Relaxed structures from a DFT study of one triplet O2 molecule in amorphous SiO2 of low density

They can include metastable forms, forms that only their symmetry keeps from distorting, and reference structures, such as a clean host or a free molecule. Many lattices were held, and may come from another functional. Learned potentials proposed many of the starting structures, and made any amorphous part.

A cell of the film with one added O2 (74 O and 36 Si atoms, net moment 2 μB), relaxed in r2SCAN+rVV10:
110
Lattice="12.4494 0.5335 -0.5064 0.535 12.3085 0.1234 -0.499 0.114 12.1183" pbc="T T T"
O 7.365 6.501 -0.164
O 11.593 1.925 -0.063
Si 7.756 3.295 0.017
Si 4.242 9.167 0.033
Si 11.551 10.509 0.003
Si 10.748 3.223 0.39
O 9.18 2.821 0.644
O 11.142 6.37 0.617
O 2.886 9.681 0.747
Si 6.314 5.657 0.754
O 10.329 10.078 0.965
O 6.932 4.195 1.086
Si 2.025 6.268 1.232
O 1.199 7.663 1.194
O 5.143 8.556 1.233
O 0.408 10.132 1.46
O 11.447 3.979 1.658
Si 1.663 9.151 1.651
Si 11.961 5.528 1.76
O 1.105 5.131 1.924
O 3.401 6.589 2.036
O 5.997 6.34 2.189
Si 4.787 7.401 2.326
Si 10.26 9.866 2.566
O 11.234 8.66 3.021
O 8.712 9.583 2.987
O 11.681 6.111 3.237
O 2.111 9.08 3.191
O 10.755 11.204 3.363
O 4.598 8.122 3.749
O 6.609 10.902 4.005
Si 11.657 7.503 4.066
O 3.936 10.663 4.058
Si 3.388 9.134 4.172
Si 7.93 10.023 4.335
O 9.495 0.926 4.775
Si 5.236 11.234 4.812
Si 10.358 11.654 4.868
O 4.664 0.521 4.997
O 0.663 7.242 5.221
O 7.472 8.757 5.213
O 10.555 7.466 5.252
O 8.982 10.872 5.254
O 6.999 1.643 5.512
O 2.896 8.65 5.616
O 9.001 3.319 5.72
Si 8.587 1.757 5.811
O 11.532 11.292 5.91
Si 5.579 1.219 6.152
O 5.193 10.448 6.237
Si 1.677 7.87 6.323
O 4.81 2.494 6.772
O 7.514 5.267 6.769
Si 10.174 7.043 6.765
Si 7.417 8.473 6.803
Si 8.851 4.397 6.914
O 10.079 5.429 6.87
O 6.179 7.453 7.066
Si 12.452 10.793 7.125
O 2.293 6.657 7.208
O 8.822 7.79 7.227
O 0.909 9.002 7.181
O 8.884 1.21 7.321
O 6.384 12.406 7.433
O 5.155 5 7.634
Si 5.948 10.848 7.612
Si 6.407 5.986 7.7
O 7.199 9.818 7.701
O 11.335 7.448 7.789
Si 4.455 3.577 7.921
O 2.891 4.024 7.863
O 0.924 11.478 8.226
O 8.745 3.602 8.323
Si 2.361 5.49 8.338
O 11.564 10.271 8.394
Si 8.637 2.025 8.709
O 0.861 5.281 8.893
O 4.962 10.719 8.873
Si 12.317 6.937 8.957
O 6.809 6.26 9.242
O 7.175 1.627 9.265
O 4.908 2.954 9.356
O 3.31 5.969 9.565
Si 12.353 9.693 9.702
O 9.782 1.732 9.778
Si 1.346 11.665 9.799
O 0.64 7.753 9.922
O 2.906 12.072 9.922
Si 5.804 1.816 10.112
O 11.593 6.356 10.244
Si 4.431 11.547 10.161
O 4.9 0.483 10.268
O -0.152 0.413 10.447
O 1.093 10.223 10.518
Si 7.553 5.97 10.627
O 9.045 6.573 10.556
Si 10.896 1.101 10.747
O 1.981 2.895 10.81
O 7.544 4.359 10.845
O 11.319 9.539 10.94
Si 3.319 6.423 11.102
O 3.476 8.041 11.139
Si 10.392 5.981 11.206
O 10.306 4.37 11.264
O 4.447 10.526 11.417
O 10.798 12.018 11.376
O 6.289 2.224 11.611
O 2.812 2.77 11.702
O 1.944 5.956 11.844
O 4.501 5.673 11.924

A cell of the film with one added O2 (74 O and 36 Si atoms, net moment 2 μB), relaxed in r2SCAN+rVV10:
110
Lattice="12.5069 0.0057 0.1266 0.0006 11.9632 -0.1631 0.1262 -0.1593 12.4645" pbc="T T T"
O 10.31 1.182 0.097
Si 12.252 10.344 0.176
O 6.256 5.506 0.251
O 3.661 3.163 0.597
Si 6.974 1.166 0.673
Si 3.828 1.563 0.709
Si 7.503 6.38 0.794
O 0.583 11.521 0.805
O 5.389 1.209 1.101
O 3.262 5.652 1.13
Si 2.493 7.071 1.123
Si 12.115 5.755 1.182
O 0.902 6.717 1.198
O 11.245 9.565 1.18
Si 9.768 1.112 1.641
O 8.553 5.418 1.562
O 2.806 0.948 1.782
O 8.15 1.336 1.774
O 10.878 6.553 1.853
O 7.049 7.531 1.856
O 12.261 4.342 1.975
Si 1.605 11.908 2.01
O 10.131 11.669 2.204
O 2.976 7.997 2.345
O 10.526 2.305 2.395
Si 10.28 10.064 2.39
O 8.795 9.411 2.452
O 2.268 10.543 2.547
Si 9.638 5.902 2.678
Si 11.284 3.571 3.02
Si 7.924 8.181 3.065
O 0.755 0.7 3.315
Si 2.42 9.149 3.333
O 10.172 4.644 3.533
O 8.959 7.036 3.605
O 11.036 9.6 3.733
O 0.981 8.637 3.838
O 12.213 3.06 4.219
O 6.942 8.58 4.279
Si 0.34 1.65 4.543
O 3.41 9.364 4.577
Si 12.164 9.086 4.751
O 11.736 0.885 5.538
O 1.606 2.002 5.478
O 11.679 7.81 5.613
O 12.512 10.338 5.739
O 9.974 11.002 5.809
Si 6.801 8.938 5.852
Si 3.735 9.509 6.147
O 7.421 10.424 6.055
Si 11.463 11.496 6.184
O 5.262 8.995 6.328
O 3.489 11.043 6.625
O 7.678 7.9 6.769
Si 8.756 10.846 6.843
Si 1.758 2.434 7.027
O 2.747 8.598 7.028
Si 11.728 7.269 7.14
O 1.863 4.026 7.198
O 12.307 5.75 7.245
O 3.044 1.602 7.562
O 10.204 7.298 7.663
O 8.575 0.287 7.761
O 11.546 11.765 7.78
O 0.465 2 7.913
Si 8.831 8.102 7.916
O 0.255 8.19 7.89
O 9.14 9.696 7.929
Si 3.007 0.035 8
Si 1.05 5.169 7.996
O 2.109 6.376 8.215
Si 1.853 7.98 8.206
O 1.512 11.678 8.407
Si 0.149 0.608 8.678
O 9.712 4.355 8.714
O 4.002 11.777 9.06
Si 8.389 0.455 9.344
O 0.499 4.608 9.434
O 8.32 7.624 9.358
O 7.914 1.979 9.554
O 2.3 8.631 9.636
O 7.301 11.313 9.659
O 9.779 4.681 9.892
O 9.698 0.157 10.204
O 12.136 0.938 10.308
O 5.467 1.626 10.389
O 6.614 4.086 10.361
O 6.142 6.701 10.478
Si 4.536 0.316 10.629
Si 6.809 2.51 10.593
O 0.999 6.752 10.735
Si 7.476 7.613 10.713
Si 0.701 5.182 10.932
Si 1.814 8.089 11.091
Si 6.808 10.679 11.068
O 5.228 10.969 11.123
Si 10.932 0.281 11.204
O 4.302 4.869 11.199
Si 5.855 5.265 11.172
O 7.106 9.116 11.158
O 11.462 10.788 11.464
O 3.466 0.782 11.743
O 1.866 4.348 11.706
O 0.896 9.166 11.832
O 8.293 6.931 11.944
O 7.323 2.234 12.101
O 11.953 5.185 12.091
O 2.951 7.676 12.176
O 7.456 11.522 12.295
Si 3.328 4.394 12.402

A cell of the film with one added O2 (74 O and 36 Si atoms, net moment 2 μB), relaxed in r2SCAN+rVV10:
110
Lattice="12.5069 0.0057 0.1266 0.0006 11.9632 -0.1631 0.1262 -0.1593 12.4645" pbc="T T T"
O 10.319 1.175 0.104
Si 12.267 10.339 0.197
O 6.271 5.504 0.25
O 3.69 3.167 0.591
Si 6.984 1.161 0.682
Si 3.843 1.567 0.71
Si 7.517 6.377 0.797
O 0.598 11.517 0.823
O 5.4 1.203 1.109
O 3.281 5.651 1.137
Si 2.507 7.067 1.13
Si 12.13 5.748 1.192
O 0.918 6.709 1.203
O 11.262 9.56 1.203
Si 9.778 1.108 1.649
O 8.567 5.417 1.565
O 2.81 0.971 1.783
O 8.16 1.333 1.783
O 10.895 6.549 1.862
O 7.057 7.524 1.86
O 12.275 4.335 1.985
Si 1.629 11.913 2.019
O 10.14 11.666 2.214
O 2.989 7.997 2.349
O 10.537 2.301 2.4
O 8.796 9.408 2.446
Si 10.283 10.059 2.401
O 2.323 10.557 2.542
Si 9.651 5.9 2.684
Si 11.295 3.566 3.028
Si 7.932 8.178 3.067
O 0.78 0.689 3.335
Si 2.434 9.158 3.327
O 10.184 4.641 3.54
O 8.97 7.035 3.607
O 0.973 8.675 3.795
O 11.014 9.588 3.755
O 12.221 3.05 4.226
O 1.698 5.509 4.153
O 6.954 8.578 4.283
Si 0.359 1.646 4.556
O 3.405 9.352 4.589
Si 12.17 9.083 4.747
O 2.296 6.171 4.992
O 1.622 2.012 5.488
O 11.76 0.88 5.554
O 11.725 7.789 5.604
O 12.514 10.326 5.746
O 9.981 11.012 5.814
Si 6.812 8.935 5.856
O 7.431 10.422 6.061
Si 3.744 9.501 6.155
Si 11.474 11.491 6.194
O 5.271 8.989 6.328
O 3.501 11.037 6.629
O 7.688 7.897 6.774
Si 8.766 10.846 6.848
Si 1.774 2.429 7.041
O 2.763 8.594 7.046
Si 11.748 7.258 7.136
O 1.882 4.019 7.221
O 12.324 5.739 7.252
O 3.059 1.593 7.572
O 10.219 7.294 7.643
O 8.584 0.284 7.771
O 11.559 11.756 7.791
O 0.481 1.99 7.925
Si 8.848 8.099 7.915
O 0.267 8.182 7.893
O 9.157 9.692 7.928
Si 3.021 0.025 8.008
Si 1.064 5.164 8.011
O 2.121 6.372 8.234
Si 1.863 7.976 8.218
O 1.527 11.667 8.415
Si 0.164 0.597 8.688
O 4.017 11.766 9.066
Si 8.405 0.45 9.355
O 0.508 4.605 9.446
O 8.346 7.623 9.361
O 7.94 1.977 9.569
O 2.303 8.631 9.648
O 7.314 11.312 9.668
O 9.714 0.142 10.211
O 12.152 0.924 10.319
O 5.486 1.617 10.389
O 6.627 4.08 10.365
O 6.165 6.699 10.475
Si 4.553 0.31 10.633
Si 6.825 2.505 10.599
O 1.004 6.751 10.748
Si 7.497 7.611 10.714
Si 0.713 5.18 10.943
Si 1.823 8.086 11.103
Si 6.823 10.675 11.076
O 5.243 10.963 11.131
Si 10.946 0.27 11.215
O 4.315 4.88 11.199
Si 5.871 5.265 11.171
O 7.125 9.113 11.161
O 11.475 10.779 11.483
O 3.483 0.781 11.746
O 1.882 4.349 11.715
O 8.31 6.928 11.948
O 0.911 9.162 11.853
O 7.331 2.231 12.111
O 11.964 5.177 12.101
O 2.965 7.669 12.181
O 7.468 11.518 12.304
Si 3.347 4.398 12.404

A cell of the film with one added O2 (74 O and 36 Si atoms, net moment 2 μB), relaxed in r2SCAN+rVV10:
110
Lattice="12.5069 0.0057 0.1266 0.0006 11.9632 -0.1631 0.1262 -0.1593 12.4645" pbc="T T T"
O 10.321 1.182 0.106
Si 12.257 10.339 0.191
O 6.258 5.512 0.257
O 3.672 3.167 0.604
Si 6.982 1.167 0.679
Si 3.837 1.566 0.707
Si 7.505 6.386 0.8
O 0.593 11.51 0.822
O 5.397 1.211 1.103
O 3.27 5.654 1.135
Si 2.499 7.071 1.129
Si 12.121 5.754 1.187
O 0.909 6.715 1.201
O 11.244 9.565 1.192
O 8.555 5.424 1.567
Si 9.775 1.115 1.65
O 2.813 0.948 1.776
O 8.157 1.339 1.782
O 10.883 6.554 1.854
O 7.05 7.537 1.861
O 12.267 4.343 1.984
Si 1.618 11.909 2.02
O 10.138 11.674 2.216
O 2.98 8 2.348
O 10.531 2.309 2.403
Si 10.28 10.067 2.4
O 8.792 9.42 2.455
O 2.293 10.554 2.569
Si 9.642 5.908 2.682
Si 11.289 3.576 3.029
Si 7.926 8.188 3.069
O 0.769 0.71 3.32
Si 2.424 9.148 3.339
O 10.176 4.65 3.539
O 8.965 7.045 3.606
O 11.027 9.597 3.745
O 0.975 8.644 3.824
O 5.427 11.601 3.772
O 12.215 3.063 4.229
O 4.74 0.586 4.293
O 6.947 8.586 4.285
Si 0.352 1.655 4.55
O 3.404 9.342 4.593
Si 12.165 9.085 4.753
O 11.753 0.885 5.546
O 1.618 2.011 5.481
O 11.691 7.807 5.617
O 12.519 10.334 5.741
O 9.984 11.009 5.816
Si 6.808 8.944 5.858
O 7.431 10.43 6.064
Si 3.74 9.504 6.158
Si 11.476 11.496 6.191
O 5.269 8.999 6.336
O 3.494 11.041 6.626
O 7.685 7.905 6.773
Si 8.767 10.849 6.851
Si 1.771 2.436 7.032
O 2.757 8.598 7.047
Si 11.734 7.266 7.145
O 1.874 4.027 7.208
O 12.315 5.747 7.251
O 3.057 1.601 7.562
O 10.209 7.293 7.665
O 8.587 0.289 7.77
O 11.561 11.763 7.787
O 0.48 1.998 7.919
Si 8.839 8.103 7.92
O 0.259 8.188 7.896
O 9.154 9.696 7.934
Si 3.019 0.035 8.002
Si 1.057 5.168 8.004
O 2.114 6.376 8.227
Si 1.856 7.98 8.218
O 1.527 11.678 8.416
Si 0.163 0.607 8.685
O 4.021 11.779 9.057
Si 8.403 0.46 9.353
O 0.505 4.605 9.441
O 8.324 7.629 9.363
O 7.935 1.987 9.563
O 2.298 8.633 9.648
O 7.313 11.321 9.669
O 9.712 0.156 10.212
O 12.15 0.935 10.316
O 5.484 1.631 10.385
O 6.628 4.092 10.37
O 6.145 6.705 10.482
Si 4.55 0.323 10.627
Si 6.825 2.515 10.597
O 1.005 6.748 10.744
Si 7.479 7.618 10.717
Si 0.708 5.178 10.939
Si 1.817 8.086 11.101
Si 6.818 10.683 11.075
O 5.238 10.977 11.128
Si 10.945 0.281 11.214
O 4.309 4.87 11.202
Si 5.861 5.268 11.177
O 7.11 9.12 11.162
O 11.474 10.788 11.475
O 3.478 0.794 11.737
O 1.874 4.345 11.713
O 0.897 9.157 11.849
O 8.295 6.935 11.949
O 7.333 2.234 12.107
O 11.958 5.18 12.096
O 2.959 7.675 12.182
O 7.465 11.522 12.304
Si 3.336 4.395 12.407

A cell of the film with one added O2 (74 O and 36 Si atoms, net moment 2 μB), relaxed in r2SCAN+rVV10:
110
Lattice="12.5069 0.0057 0.1266 0.0006 11.9632 -0.1631 0.1262 -0.1593 12.4645" pbc="T T T"
O 10.316 1.18 0.104
Si 12.254 10.341 0.179
O 6.244 5.516 0.268
O 3.657 3.162 0.622
Si 6.978 1.163 0.68
Si 3.831 1.561 0.72
Si 7.495 6.389 0.803
O 0.588 11.519 0.804
O 5.394 1.21 1.108
O 3.256 5.653 1.142
Si 2.489 7.072 1.129
Si 12.111 5.757 1.187
O 0.897 6.721 1.201
O 11.248 9.565 1.186
Si 9.773 1.113 1.649
O 8.542 5.425 1.571
O 2.814 0.933 1.79
O 8.154 1.331 1.781
O 10.872 6.554 1.854
O 7.052 7.551 1.857
O 12.261 4.347 1.985
Si 1.602 11.906 2.016
O 10.143 11.673 2.215
O 2.974 8 2.348
O 10.525 2.311 2.399
Si 10.289 10.067 2.399
O 8.801 9.42 2.464
O 2.249 10.539 2.566
Si 9.632 5.906 2.683
Si 11.281 3.576 3.028
Si 7.927 8.191 3.071
O 0.749 0.711 3.31
Si 2.418 9.143 3.345
O 10.168 4.648 3.539
O 8.957 7.042 3.611
O 5.41 5.591 3.659
O 11.048 9.598 3.738
O 0.987 8.618 3.861
O 12.204 3.062 4.23
O 6.942 8.587 4.283
O 4.709 6.259 4.41
Si 0.335 1.65 4.546
O 3.416 9.363 4.582
Si 12.167 9.078 4.763
O 11.737 0.877 5.54
O 1.603 2.001 5.478
O 11.67 7.807 5.625
O 12.516 10.332 5.748
O 9.976 10.993 5.818
Si 6.801 8.936 5.858
O 7.42 10.422 6.067
Si 3.736 9.504 6.154
Si 11.465 11.49 6.19
O 5.262 8.99 6.338
O 3.492 11.037 6.634
O 7.679 7.895 6.77
Si 8.758 10.841 6.853
Si 1.758 2.431 7.028
O 2.744 8.594 7.03
O 1.862 4.022 7.201
Si 11.723 7.262 7.15
O 12.304 5.744 7.254
O 3.045 1.599 7.56
O 10.2 7.288 7.676
O 8.58 0.284 7.768
O 11.548 11.762 7.786
O 0.467 1.995 7.916
Si 8.827 8.096 7.923
O 0.253 8.184 7.897
O 9.139 9.689 7.939
Si 3.009 0.033 8.005
Si 1.05 5.164 8.002
O 2.109 6.371 8.219
Si 1.852 7.975 8.209
O 1.515 11.675 8.413
Si 0.152 0.604 8.683
O 4.005 11.785 9.066
Si 8.391 0.461 9.35
O 0.504 4.601 9.441
O 8.305 7.62 9.361
O 7.918 1.987 9.556
O 2.301 8.626 9.639
O 7.301 11.322 9.667
O 9.698 0.161 10.211
O 12.14 0.934 10.313
O 5.471 1.634 10.394
O 6.62 4.092 10.381
O 6.127 6.703 10.489
Si 4.538 0.325 10.634
Si 6.816 2.514 10.6
O 1.005 6.745 10.741
Si 7.464 7.614 10.718
Si 0.703 5.176 10.94
Si 1.816 8.085 11.094
Si 6.807 10.683 11.073
O 5.229 10.978 11.129
Si 10.935 0.28 11.21
O 4.298 4.86 11.214
Si 5.849 5.267 11.187
O 7.099 9.119 11.158
O 11.462 10.784 11.467
O 3.469 0.793 11.749
O 1.863 4.34 11.721
O 0.895 9.162 11.833
O 8.283 6.93 11.947
O 7.331 2.229 12.107
O 11.951 5.183 12.095
O 2.952 7.674 12.181
O 7.457 11.518 12.304
Si 3.324 4.389 12.418

A cell of the film with one added O2 (74 O and 36 Si atoms, net moment 2 μB), relaxed in r2SCAN+rVV10:
110
Lattice="12.5069 0.0057 0.1266 0.0006 11.9632 -0.1631 0.1262 -0.1593 12.4645" pbc="T T T"
Si 3.234 4.587 -0.01
O 6.301 5.518 0.233
Si 12.244 10.34 0.184
O 0.782 2.256 0.406
Si 6.97 1.173 0.649
Si 3.82 1.594 0.71
O 3.592 3.193 0.71
Si 7.519 6.442 0.751
O 0.541 11.524 0.827
O 5.39 1.253 1.072
Si 2.537 7.115 1.113
O 3.343 5.716 1.152
O 0.951 6.752 1.239
O 11.184 9.591 1.154
Si 12.141 5.823 1.261
O 8.61 5.514 1.494
Si 9.755 1.093 1.626
O 2.86 0.843 1.75
O 8.136 1.304 1.767
O 7.038 7.577 1.818
O 10.92 6.635 1.948
Si 1.577 11.932 2.013
O 12.261 4.417 2.068
O 10.52 2.35 2.272
O 3.003 8.094 2.298
O 10.146 11.695 2.267
Si 10.265 10.077 2.402
O 8.766 9.456 2.475
Si 9.63 5.964 2.678
O 2.131 10.572 2.66
Si 11.218 3.598 3.01
Si 7.883 8.216 3.052
O 0.762 0.856 3.241
Si 2.387 9.149 3.354
O 10.085 4.655 3.502
O 8.91 7.071 3.605
O 11.048 9.546 3.704
O 0.985 8.532 3.859
O 6.871 8.596 4.247
O 12.053 3.065 4.262
Si 0.302 1.698 4.523
O 3.388 9.356 4.589
Si 12.154 9.009 4.736
O 1.553 2.11 5.45
O 11.771 0.821 5.493
O 11.64 7.75 5.607
O 12.492 10.268 5.717
O 9.95 10.997 5.742
Si 6.763 8.948 5.824
O 7.393 10.432 6.011
Si 11.454 11.444 6.131
Si 3.707 9.508 6.158
O 5.236 9.002 6.339
O 3.462 11.042 6.629
O 7.655 7.904 6.717
Si 8.738 10.848 6.787
Si 1.703 2.459 7.019
O 2.717 8.596 7.036
Si 11.688 7.25 7.15
O 1.829 4.036 7.268
O 12.265 5.736 7.303
O 2.988 1.607 7.517
O 8.555 0.278 7.725
O 10.161 7.285 7.664
O 11.516 11.719 7.725
O 0.405 1.984 7.876
Si 8.794 8.11 7.876
O 0.214 8.197 7.875
O 9.128 9.697 7.869
Si 2.968 0.051 7.983
Si 1.013 5.178 8.06
Si 1.809 7.998 8.212
O 2.068 6.394 8.257
O 1.476 11.678 8.387
Si 0.096 0.582 8.628
O 3.968 -0.114 9.208
Si 8.363 0.408 9.312
O 8.241 7.672 9.313
O 0.477 4.628 9.508
O 7.979 1.954 9.563
O 2.251 8.677 9.633
O 7.214 11.318 9.604
O 9.64 -0.008 10.176
O 12.037 0.894 10.239
O 5.507 1.664 10.345
O 6.691 4.099 10.336
O 6.103 6.688 10.459
Si 4.521 0.4 10.601
Si 6.863 2.519 10.573
O 0.928 6.823 10.736
Si 7.407 7.647 10.671
Si 0.688 5.252 10.987
Si 6.734 10.705 11.03
Si 1.807 8.117 11.094
O 6.987 9.136 11.113
O 5.164 11.039 11.119
Si 10.882 0.184 11.157
O 4.361 4.771 11.231
Si 5.89 5.242 11.162
O 11.514 10.73 11.403
O 3.463 0.922 11.7
O 1.906 4.494 11.749
O 8.268 7.008 11.894
O 0.948 9.175 11.924
O 7.348 2.249 12.093
O 2.974 7.652 12.126
O 11.959 5.257 12.171
O 7.421 11.533 12.246
O 12.538 2.535 12.264
O 10.362 0.888 12.527

A cell of the film with one added O2 (74 O and 36 Si atoms, net moment 2 μB), relaxed in r2SCAN+rVV10:
110
Lattice="12.5069 0.0057 0.1266 0.0006 11.9632 -0.1631 0.1262 -0.1593 12.4645" pbc="T T T"
Si 3.239 4.526 -0.014
O 10.353 1.166 0.141
Si 12.285 10.327 0.207
O 6.3 5.474 0.291
Si 7.015 1.139 0.706
O 3.691 3.137 0.652
Si 3.865 1.537 0.756
Si 7.546 6.353 0.829
O 0.622 11.502 0.836
O 5.431 1.191 1.135
O 3.304 5.636 1.168
Si 12.157 5.737 1.222
O 0.945 6.698 1.238
Si 2.535 7.054 1.165
O 11.281 9.548 1.214
O 8.6 5.395 1.596
Si 9.807 1.092 1.684
O 2.852 0.915 1.835
O 8.188 1.316 1.809
O 10.921 6.536 1.894
O 7.093 7.507 1.888
O 12.298 4.32 2.009
Si 1.639 11.883 2.048
O 10.168 11.649 2.248
O 10.562 2.283 2.443
O 3.016 7.974 2.392
Si 10.321 10.042 2.429
O 8.835 9.388 2.494
O 2.285 10.511 2.586
Si 9.68 5.882 2.717
Si 11.325 3.551 3.059
Si 7.962 8.157 3.101
O 0.789 0.679 3.35
Si 2.454 9.123 3.379
O 10.216 4.626 3.574
O 8.997 7.013 3.643
O 11.083 9.573 3.767
O 1.023 8.6 3.897
O 12.258 3.043 4.255
O 6.975 8.551 4.312
Si 0.38 1.629 4.579
O 3.449 9.352 4.617
Si 12.202 9.06 4.797
O 1.646 1.977 5.515
O 11.773 0.867 5.572
O 11.705 7.792 5.663
O 12.548 10.318 5.778
O 10.01 10.981 5.835
Si 6.836 8.907 5.886
O 7.46 10.392 6.088
Si 3.773 9.488 6.188
Si 11.498 11.477 6.217
O 5.298 8.967 6.366
O 3.532 11.021 6.671
O 7.714 7.868 6.801
Si 8.797 10.813 6.872
Si 1.796 2.412 7.064
O 2.777 8.579 7.063
O 1.903 4.003 7.234
Si 11.759 7.24 7.187
O 12.343 5.722 7.289
O 3.079 1.579 7.604
O 10.235 7.253 7.711
O 8.613 0.25 7.796
O 11.574 11.75 7.814
O 0.499 1.981 7.947
O 0.288 8.162 7.936
Si 3.038 0.011 8.042
Si 1.092 5.146 8.034
Si 8.865 8.07 7.951
O 9.191 9.66 7.952
O 2.15 6.355 8.248
Si 1.888 7.959 8.244
O 1.539 11.656 8.437
Si 0.179 0.589 8.711
O 4.023 11.751 9.11
Si 8.415 0.425 9.376
O 8.338 7.614 9.392
O 0.55 4.586 9.476
O 7.908 1.942 9.556
O 2.341 8.611 9.672
O 7.339 11.274 9.699
O 9.81 4.769 9.853
O 9.722 0.159 10.247
O 12.169 0.92 10.342
O 5.482 1.606 10.441
O 10.093 3.704 10.387
O 6.65 4.058 10.399
O 6.172 6.673 10.521
Si 6.833 2.479 10.621
Si 4.56 0.29 10.678
O 1.056 6.728 10.774
Si 7.504 7.588 10.752
Si 0.749 5.161 10.974
Si 1.856 8.073 11.13
Si 6.841 10.65 11.11
Si 10.963 0.269 11.242
O 4.339 4.835 11.245
Si 5.892 5.235 11.214
O 7.13 9.086 11.209
O 5.262 10.946 11.165
O 11.491 10.773 11.498
O 3.493 0.753 11.796
O 1.903 4.32 11.757
O 0.925 9.147 11.859
O 8.332 6.9 11.974
O 7.372 2.196 12.121
O 11.996 5.176 12.128
O 2.991 7.67 12.223
O 7.491 11.491 12.337

A cell of the film with one added O2 (74 O and 36 Si atoms, net moment 2 μB), relaxed in r2SCAN+rVV10:
110
Lattice="12.318 -0.1508 -0.2036 -0.1481 12.188 0.2682 -0.2065 0.2695 12.4608" pbc="T T T"
O 3.641 2.75 0.295
O 5.89 11.71 0.328
Si 11.794 1.932 0.435
O 5.246 9.156 0.443
O 9.296 11.204 0.507
Si 12.055 7.135 0.587
O 1.079 2.355 0.733
O 6.148 2.023 0.82
O 10.891 3.187 0.843
O 3.44 11.037 0.83
Si 5.075 3.239 0.864
Si 10.454 4.713 1.016
O 11.821 5.593 1.026
Si 4.282 7.995 1.045
Si 10.824 11.353 1.054
O 11.314 0.663 1.342
O 5.171 6.965 1.878
O 0 8.117 2.124
O 3.235 8.739 2.053
Si 2.855 10.322 2.156
O 11.061 10.262 2.218
O 1.258 10.466 2.159
O 4.945 3.707 2.389
O 9.615 4.846 2.382
O 7.562 6.517 2.85
Si 0.075 9.564 2.792
O 7.537 0.021 3.173
Si 6.02 6.877 3.24
Si 8.423 5.232 3.373
O 6.397 0.293 3.525
O 7.376 3.989 3.538
O 3.417 10.994 3.51
Si 5.756 4.072 3.734
O 5.437 5.626 4.112
O 5.925 8.249 4.099
O 0.36 9.259 4.344
O 3.523 1.016 4.668
O 9.089 5.649 4.789
O 5.268 3.069 4.877
Si 3.092 11.618 4.969
O 1.549 11.308 5.423
Si 4.29 2.056 5.644
O 9.961 8.08 5.59
Si 6.346 8.502 5.656
Si 0.969 9.81 5.734
Si 8.97 6.806 5.892
O 7.071 9.938 5.86
O 7.425 7.335 6.007
O 4.035 10.859 6.059
O 2.258 8.966 6.304
O 9.59 10.558 6.448
O 3.191 2.938 6.453
O 7.682 0.144 6.616
O 5.193 1.145 6.617
O 4.976 8.468 6.553
O 12.041 9.593 6.558
Si 10.474 9.204 6.672
Si 3.726 9.472 6.858
Si 8.041 10.78 6.857
O 9.438 6.195 7.33
Si 6.429 0.674 7.515
Si 2.905 3.041 8.038
O 10.183 8.554 8.139
O 7.922 10.228 8.381
O 1.891 1.862 8.464
O 6.813 1.934 8.475
O 2.263 4.457 8.528
O 3.634 9.711 8.452
Si 9.389 7.204 8.6
O 4.329 2.823 8.761
O 5.825 11.625 8.761
O 7.799 7.411 8.869
Si 5.755 2.651 9.476
Si 6.783 10.526 9.493
O 2.189 11.616 9.541
Si 1.611 0.809 9.646
O 0.029 0.453 9.667
Si 3.074 10.312 9.842
O 6.134 9.104 9.916
O 6.318 4.084 9.983
Si 2.382 5.032 10.048
O 10.016 6.682 9.994
O 1.878 6.556 10.206
Si 6.962 7.75 10.208
O 3.929 5.015 10.421
O 9.641 12.269 10.481
O 5.914 6.623 10.621
O 2.204 9.159 10.574
Si 11.314 0.361 10.676
O 5.458 1.717 10.765
Si 5.444 5.126 10.884
O 4.229 10.831 10.859
O 7.411 11.069 10.869
O 2.066 1.443 11.082
O 1.623 4.045 11.092
O 11.315 1.849 11.333
Si 2.044 7.734 11.309
O 8.067 7.82 11.404
Si 9.456 6.992 11.498
Si 8.465 12.047 11.58
O 7.857 1.241 11.716
Si 2.008 2.772 12.037
Si 6.281 1.274 12.085
O 11.532 11.484 12.147
O 0.738 7.739 12.228
O 9.318 5.563 12.267
O 3.316 7.485 12.302
O 10.495 7.92 12.315
O 5.492 4.723 12.447
Si 4.559 10.9 12.434
